Relaxed structures from a DFT study of HF adsorbed on bare diamond(100), with symmetric dimers (2×1)

They can include metastable forms and reference structures, such as a clean host or a free molecule. Learned potentials proposed many of the starting structures, and made any amorphous part.

A slab (C128FH17), relaxed in r2SCAN+rVV10 with the first 64 atoms held:
146
Lattice="10.0616 0 0 0 10.0616 0 0 0 24" pbc="T T F"
H 0.001 0.067 5
H 2.516 0.067 5
H 5.032 0.066 5
H 7.547 0.067 5
H 0.001 2.549 5.038
H 2.516 2.549 5.038
H 5.032 2.549 5.038
H 7.547 2.549 5.038
H 0 5.096 5.001
H 2.516 5.096 5.001
H 5.031 5.096 5.001
H 7.546 5.096 5.001
H 0 7.579 5.038
H 2.516 7.579 5.038
H 5.031 7.579 5.038
H 7.546 7.579 5.038
C 0.001 0.481 6.013
C 2.516 0.481 6.013
C 5.032 0.481 6.013
C 7.547 0.481 6.013
C 0.001 2.103 6.038
C 2.516 2.103 6.038
C 5.032 2.103 6.038
C 7.547 2.103 6.038
C 0.001 5.511 6.014
C 2.516 5.511 6.014
C 5.031 5.511 6.014
C 7.547 5.511 6.014
C 0 7.133 6.038
C 2.516 7.133 6.038
C 5.031 7.133 6.038
C 7.547 7.133 6.038
C 1.258 0.115 6.818
C 3.774 0.115 6.818
C 6.289 0.115 6.818
C 8.805 0.115 6.818
C 1.258 5.146 6.818
C 3.774 5.146 6.818
C 6.289 5.146 6.818
C 8.804 5.146 6.818
C 1.258 2.451 6.853
C 3.774 2.451 6.853
C 6.289 2.451 6.853
C 8.805 2.451 6.853
C 1.258 7.481 6.852
C 3.774 7.481 6.853
C 6.289 7.481 6.853
C 8.804 7.481 6.853
C 1.258 3.819 7.641
C 3.774 3.819 7.641
C 6.289 3.819 7.641
C 8.804 3.819 7.641
C 1.258 8.85 7.641
C 3.774 8.85 7.641
C 6.289 8.85 7.641
C 8.804 8.85 7.641
C 1.258 1.255 7.83
C 3.774 1.255 7.829
C 6.289 1.255 7.83
C 8.805 1.255 7.829
C 1.258 6.286 7.829
C 3.774 6.286 7.83
C 6.289 6.286 7.83
C 8.804 6.286 7.83
C 0 3.82 8.565
C 2.516 3.821 8.565
C 5.031 3.82 8.566
C 7.547 3.82 8.565
C 0 8.852 8.566
C 2.516 8.852 8.566
C 5.032 8.852 8.566
C 7.547 8.853 8.565
C 0.001 1.258 8.681
C 2.516 1.258 8.681
C 5.031 1.258 8.682
C 7.547 1.258 8.681
C 0 6.288 8.681
C 2.516 6.288 8.681
C 5.031 6.288 8.681
C 7.547 6.288 8.681
C 0.001 2.564 9.438
C 2.516 2.564 9.438
C 5.031 2.564 9.438
C 7.547 2.565 9.438
C 0 7.594 9.439
C 2.516 7.596 9.438
C 5.031 7.594 9.438
C 7.547 7.596 9.437
C 0.001 0.014 9.601
C 2.516 0.015 9.601
C 5.031 0.015 9.601
C 7.547 0.015 9.601
C 0.001 5.045 9.601
C 2.516 5.045 9.601
C 5.031 5.044 9.601
C 7.547 5.045 9.601
C 1.258 2.566 10.275
C 3.774 2.567 10.275
C 6.289 2.568 10.276
C 8.805 2.568 10.275
C 1.258 7.597 10.275
C 3.773 7.597 10.275
C 6.29 7.6 10.273
C 8.803 7.601 10.274
C 1.258 0.015 10.544
C 3.774 0.015 10.544
C 6.289 0.015 10.544
C 8.804 0.015 10.544
C 1.258 5.044 10.544
C 3.773 5.044 10.544
C 6.289 5.042 10.543
C 8.805 5.043 10.543
C 1.258 1.378 11.329
C 3.774 1.378 11.33
C 6.289 1.378 11.332
C 8.804 1.379 11.33
C 1.258 6.408 11.329
C 3.774 6.408 11.329
C 6.288 6.404 11.328
C 8.806 6.404 11.329
C 6.288 8.738 11.349
C 1.258 3.708 11.353
C 3.774 3.708 11.353
C 6.289 3.707 11.352
C 8.805 3.707 11.352
C 1.259 8.74 11.354
C 3.773 8.74 11.354
C 8.804 8.739 11.352
C 0 1.851 12.011
C 2.516 1.851 12.011
C 5.032 1.853 12.009
C 7.546 1.857 12.004
C 0.001 3.225 12.025
C 2.516 3.225 12.026
C 5.031 3.227 12.029
C 7.547 3.229 12.033
C 0 6.882 12.011
C 2.516 6.88 12.011
C 5.032 6.88 12.012
C 7.546 6.886 11.988
C 0 8.256 12.024
C 2.516 8.254 12.026
C 5.032 8.254 12.021
C 7.547 8.264 12.041
H 7.098 9.183 13.869
F 6.759 9.984 14.209

A slab (C128FH17), relaxed in r2SCAN+rVV10 with the first 64 atoms held:
146
Lattice="10.0616 0 0 0 10.0616 0 0 0 24" pbc="T T F"
H 0.001 0.067 5
H 2.516 0.067 5
H 5.032 0.066 5
H 7.547 0.067 5
H 0.001 2.549 5.038
H 2.516 2.549 5.038
H 5.032 2.549 5.038
H 7.547 2.549 5.038
H 0 5.096 5.001
H 2.516 5.096 5.001
H 5.031 5.096 5.001
H 7.546 5.096 5.001
H 0 7.579 5.038
H 2.516 7.579 5.038
H 5.031 7.579 5.038
H 7.546 7.579 5.038
C 0.001 0.481 6.013
C 2.516 0.481 6.013
C 5.032 0.481 6.013
C 7.547 0.481 6.013
C 0.001 2.103 6.038
C 2.516 2.103 6.038
C 5.032 2.103 6.038
C 7.547 2.103 6.038
C 0.001 5.511 6.014
C 2.516 5.511 6.014
C 5.031 5.511 6.014
C 7.547 5.511 6.014
C 0 7.133 6.038
C 2.516 7.133 6.038
C 5.031 7.133 6.038
C 7.547 7.133 6.038
C 1.258 0.115 6.818
C 3.774 0.115 6.818
C 6.289 0.115 6.818
C 8.805 0.115 6.818
C 1.258 5.146 6.818
C 3.774 5.146 6.818
C 6.289 5.146 6.818
C 8.804 5.146 6.818
C 1.258 2.451 6.853
C 3.774 2.451 6.853
C 6.289 2.451 6.853
C 8.805 2.451 6.853
C 1.258 7.481 6.852
C 3.774 7.481 6.853
C 6.289 7.481 6.853
C 8.804 7.481 6.853
C 1.258 3.819 7.641
C 3.774 3.819 7.641
C 6.289 3.819 7.641
C 8.804 3.819 7.641
C 1.258 8.85 7.641
C 3.774 8.85 7.641
C 6.289 8.85 7.641
C 8.804 8.85 7.641
C 1.258 1.255 7.83
C 3.774 1.255 7.829
C 6.289 1.255 7.83
C 8.805 1.255 7.829
C 1.258 6.286 7.829
C 3.774 6.286 7.83
C 6.289 6.286 7.83
C 8.804 6.286 7.83
C 0 3.821 8.565
C 2.516 3.821 8.565
C 5.032 3.821 8.566
C 7.547 3.821 8.565
C 0 8.851 8.565
C 2.516 8.851 8.565
C 5.031 8.851 8.565
C 7.547 8.851 8.565
C 0.001 1.257 8.681
C 2.516 1.257 8.681
C 5.031 1.257 8.681
C 7.547 1.257 8.681
C 0.001 6.289 8.681
C 2.516 6.288 8.681
C 5.031 6.288 8.682
C 7.546 6.289 8.682
C 0.001 2.564 9.437
C 2.516 2.564 9.438
C 5.031 2.564 9.438
C 7.547 2.564 9.437
C 0.001 7.595 9.438
C 2.516 7.595 9.438
C 5.031 7.595 9.438
C 7.547 7.595 9.438
C 0.001 0.014 9.6
C 2.516 0.014 9.601
C 5.031 0.014 9.601
C 7.547 0.014 9.6
C 0 5.045 9.601
C 2.516 5.045 9.601
C 5.031 5.045 9.602
C 7.547 5.045 9.601
C 1.258 2.567 10.274
C 3.774 2.566 10.275
C 6.289 2.567 10.274
C 8.804 2.566 10.273
C 1.258 7.598 10.275
C 3.774 7.597 10.275
C 6.289 7.598 10.275
C 8.804 7.599 10.276
C 1.259 0.013 10.543
C 3.774 0.013 10.544
C 6.289 0.013 10.543
C 8.805 0.012 10.543
C 1.258 5.046 10.544
C 3.774 5.045 10.544
C 6.289 5.046 10.545
C 8.804 5.046 10.545
C 1.259 1.376 11.328
C 3.774 1.377 11.329
C 6.288 1.376 11.329
C 8.805 1.375 11.326
C 8.805 3.708 11.35
C 1.258 6.409 11.33
C 3.774 6.409 11.329
C 6.29 6.409 11.33
C 8.804 6.409 11.331
C 1.258 3.709 11.354
C 3.774 3.709 11.354
C 6.289 3.709 11.354
C 1.258 8.739 11.353
C 3.774 8.739 11.353
C 6.289 8.739 11.353
C 8.804 8.738 11.352
C 0 1.849 12.006
C 2.516 1.849 12.011
C 5.031 1.849 12.011
C 7.547 1.849 12.006
C 0 3.224 12.023
C 2.516 3.224 12.026
C 5.032 3.224 12.026
C 7.547 3.224 12.024
C 0 6.886 12.006
C 2.516 6.881 12.011
C 5.032 6.881 12.011
C 7.547 6.886 12.006
C 0.001 8.259 12.03
C 2.516 8.256 12.026
C 5.031 8.256 12.026
C 7.547 8.259 12.03
H 8.75 4.062 14.18
F 8.789 4.988 14.183
